Relaxed structures: Pn-3m Ag2O(110) on Pm-3m SrTiO3(110)

2 cells of Ag2O(110) on 3 of SrTiO3(110), with [1-10] along [1-11]; the film is strained by +1.1% and +1.1% in the plane and −2.1% along its normal. The learned potential PET-MAD placed the film on the substrate, for up to three pairs of terminations. DFT then relaxed up to 6 Å on each side of the interface, with the rest of the substrate held and the rest of the film rigid, and the same atoms of each slab alone.

The interface (56 Ag, 91 O, 21 Sr and 21 Ti atoms), relaxed in r2SCAN+rVV10:
189
Lattice="3.902 5.5182 0 -7.804 5.5182 0 0 0 56" pbc="T T F"
O -5.85 4.438 7.576
O -1.948 4.438 7.576
O 1.954 4.438 7.576
O 0.002 2.602 8.481
O -3.9 8.12 8.481
O 0.002 8.12 8.481
Ti -1.95 3.034 8.604
Ti 1.952 3.034 8.604
Ti -1.95 8.552 8.604
Sr 0.002 0.075 8.658
Sr -3.901 5.593 8.658
Sr 0.001 5.593 8.658
O -5.852 6.721 9.894
O -1.95 6.721 9.894
O 1.952 6.721 9.894
O -1.952 3.964 10.155
O 1.951 3.964 10.155
O -1.952 9.482 10.155
Sr -3.901 2.793 11.428
Sr 0.001 2.793 11.428
O -3.902 5.501 11.389
O 0 5.502 11.389
Ti -5.851 5.583 11.382
Ti -1.949 5.583 11.382
Ti 1.953 5.583 11.382
Sr -3.901 8.312 11.428
O -3.902 11.02 11.389
O -1.951 1.38 12.774
O -5.853 4.139 12.774
O -1.951 4.139 12.774
O 1.951 4.139 12.774
O -5.853 6.898 12.774
O -1.951 6.898 12.774
Sr 0 0 14.154
O -3.902 2.759 14.154
Ti -1.951 2.759 14.154
O 0 2.759 14.154
Ti 1.951 2.759 14.154
Sr -3.902 5.518 14.154
Sr 0 5.518 14.154
O -3.902 8.277 14.154
Ti -1.951 8.277 14.154
O -1.951 1.38 15.534
O -5.853 4.139 15.534
O -1.951 4.139 15.534
O 1.951 4.139 15.534
O -5.853 6.898 15.534
O -1.951 6.898 15.534
O 0 0 16.913
Sr -3.902 2.759 16.913
Sr 0 2.759 16.913
Ti -5.853 5.518 16.913
O -3.902 5.518 16.913
Ti -1.951 5.518 16.913
O 0 5.518 16.913
Ti 1.951 5.518 16.913
Sr -3.902 8.277 16.913
O -1.951 1.38 18.293
O -5.853 4.139 18.293
O -1.951 4.139 18.293
O 1.951 4.139 18.293
O -5.853 6.898 18.293
O -1.951 6.898 18.293
Sr 0 0 19.672
O -3.902 2.759 19.672
Ti -1.951 2.759 19.672
O 0 2.759 19.672
Ti 1.951 2.759 19.672
Sr -3.902 5.518 19.672
Sr 0 5.518 19.672
O -3.902 8.277 19.672
Ti -1.951 8.277 19.672
O -5.853 4.181 20.974
O -1.966 4.182 20.959
O 1.958 4.169 20.968
O -5.851 6.93 21.138
O -1.94 1.43 21.156
O -1.968 6.955 21.165
Sr -3.901 2.773 22.331
Sr 0.017 2.775 22.303
O 0.002 5.489 22.334
Sr -3.907 8.287 22.326
Ti -5.838 5.529 22.448
O -3.915 11.004 22.425
O -3.906 5.478 22.45
Ti -1.909 5.543 22.489
Ti 1.946 5.547 22.485
O -1.925 3.822 23.514
O 1.951 3.839 23.538
O -1.976 9.361 23.577
O -5.877 6.553 24.038
O -1.901 6.479 24.11
O 1.92 6.527 24.099
Ti -1.948 2.842 24.989
Ti 1.937 2.837 25.007
Ti -1.935 8.31 25.032
O -3.914 7.993 25.092
O 0.008 8.135 25.059
O 0.005 2.563 25.165
Sr -7.769 5.516 25.333
Sr -3.957 5.451 25.357
Sr 0.002 5.534 25.96
O 2.075 4.133 26.244
O -1.997 4.162 26.244
O -2.054 9.578 26.288
Ag -4.077 8.686 27.61
O -4.259 6.111 27.832
O 0.181 0.458 27.89
O -0.41 7.365 27.856
Ag -2.226 2.836 27.995
Ag -2.311 6.66 28.229
Ag 0.419 2.47 28.264
Ag -4.751 4.011 28.332
O 0.265 4.526 28.372
Ag 2.124 5.469 28.493
Ag -5.028 6.946 29.589
Ag -3.195 10.413 29.624
Ag -1.079 4.569 29.909
Ag 0.174 7.176 29.934
O -6.093 7.873 31.154
O -2.544 9.165 31.176
Ag -0.3 1.779 31.295
Ag -4.461 4.248 31.273
Ag 1.747 4.433 31.343
O -2.543 4.998 31.317
O 1.672 6.519 31.341
Ag -2.54 7.087 31.295
Ag -1.398 4.389 32.9
Ag -5.3 7.148 32.9
Ag 0.542 7.148 32.907
Ag -3.36 9.908 32.907
Ag -0.43 1.633 34.54
O -0.402 3.681 34.541
Ag -4.332 4.392 34.54
Ag 1.522 4.385 34.543
O 3.442 5.102 34.545
O -4.303 6.44 34.541
Ag -2.38 7.144 34.543
O -0.46 7.861 34.545
Ag -1.409 4.389 36.179
Ag -5.311 7.148 36.179
Ag 0.553 7.148 36.172
Ag -3.349 9.907 36.172
Ag -0.429 1.626 37.815
O 1.491 2.343 37.816
Ag -4.331 4.385 37.815
Ag 1.521 4.392 37.812
O -2.411 5.102 37.816
O 1.549 6.44 37.813
Ag -2.381 7.151 37.812
O -2.353 9.199 37.813
Ag -1.398 4.389 39.444
Ag -5.3 7.148 39.444
Ag 0.542 7.148 39.45
Ag -3.36 9.908 39.45
Ag -0.43 1.633 41.083
O -0.402 3.681 41.084
Ag -4.332 4.392 41.083
Ag 1.522 4.385 41.086
O 3.442 5.102 41.088
O -4.303 6.44 41.084
Ag -2.38 7.144 41.086
O -0.46 7.861 41.088
Ag -1.409 4.389 42.722
Ag -5.311 7.148 42.722
Ag 0.553 7.148 42.715
Ag -3.349 9.907 42.715
O 1.471 2.365 44.328
O -2.431 5.125 44.328
Ag -0.473 1.658 44.358
Ag -4.375 4.417 44.358
Ag 1.49 4.434 44.358
O 1.473 6.503 44.434
Ag -2.412 7.193 44.358
O -2.429 9.262 44.434
Ag -1.242 4.278 45.827
Ag -5.144 7.037 45.827
Ag 0.404 7.267 46.047
Ag -3.498 10.027 46.047
Ag -0.76 1.726 47.497
Ag -4.662 4.485 47.497
Ag 1.345 4.707 47.494
Ag -2.557 7.467 47.494
O 3.299 5.229 47.664
O -0.604 7.989 47.664
O -0.487 3.769 47.752
O -4.389 6.528 47.752
Ag -2.186 4.971 48.366
Ag -6.088 7.73 48.366

The strained slab of Pn-3m Ag2O(110) alone (56 Ag and 28 O atoms), relaxed in r2SCAN+rVV10:
84
Lattice="3.902 5.5182 0 -7.804 5.5182 0 0 0 34.56" pbc="T T F"
Ag -2.382 3.002 6.902
Ag -4.337 8.53 6.894
O -0.376 3.741 7.192
O 3.488 5.148 7.187
O -4.355 6.392 7.186
O -0.491 7.798 7.194
Ag -0.035 1.67 7.505
Ag -4.724 4.351 7.497
Ag 1.424 4.774 7.502
Ag -2.292 6.768 7.498
Ag -1.184 4.431 8.999
Ag -5.268 6.923 8.997
Ag 0.312 7.111 9.004
Ag -3.401 10.136 8.996
Ag -0.454 1.637 10.601
O 1.506 2.308 10.568
Ag -4.321 4.387 10.601
Ag 1.526 4.377 10.602
O -2.377 5.1 10.571
O 1.503 6.448 10.581
Ag -2.404 7.171 10.601
O -2.381 9.241 10.576
Ag -1.408 4.394 12.228
Ag -5.311 7.154 12.228
Ag 0.531 7.154 12.235
Ag -3.371 9.913 12.235
Ag -0.441 1.638 13.867
O -0.412 3.686 13.868
Ag -4.343 4.397 13.867
Ag 1.511 4.391 13.87
O 3.431 5.107 13.872
O -4.314 6.445 13.868
Ag -2.391 7.15 13.87
O -0.471 7.866 13.872
Ag -1.42 4.395 15.506
Ag -5.322 7.154 15.506
Ag 0.542 7.154 15.499
Ag -3.36 9.913 15.499
Ag -0.439 1.631 17.142
O 1.48 2.348 17.144
Ag -4.341 4.391 17.142
Ag 1.51 4.397 17.139
O -2.422 5.107 17.144
O 1.539 6.445 17.14
Ag -2.392 7.156 17.139
O -2.363 9.204 17.14
Ag -1.408 4.394 18.771
Ag -5.311 7.154 18.771
Ag 0.531 7.154 18.778
Ag -3.371 9.913 18.778
Ag -0.441 1.638 20.411
O -0.412 3.686 20.412
Ag -4.343 4.397 20.411
Ag 1.511 4.391 20.414
O 3.431 5.107 20.415
O -4.314 6.445 20.412
Ag -2.391 7.15 20.414
O -0.471 7.866 20.415
Ag -1.42 4.395 22.049
Ag -5.322 7.154 22.049
Ag 0.542 7.154 22.043
Ag -3.36 9.913 22.043
Ag -0.483 1.663 23.685
O 1.46 2.371 23.655
Ag -4.385 4.422 23.685
Ag 1.479 4.439 23.686
O -2.442 5.13 23.655
Ag -2.423 7.198 23.686
O 1.462 6.508 23.762
O -2.44 9.267 23.762
Ag -1.253 4.283 25.154
Ag -5.155 7.042 25.154
Ag 0.394 7.273 25.375
Ag -3.508 10.032 25.375
Ag -0.771 1.732 26.824
Ag -4.673 4.491 26.824
Ag 1.334 4.713 26.822
Ag -2.568 7.472 26.822
O 3.288 5.235 26.992
O -0.614 7.994 26.992
O -0.498 3.774 27.079
O -4.4 6.533 27.079
Ag -2.197 4.976 27.694
Ag -6.099 7.735 27.694
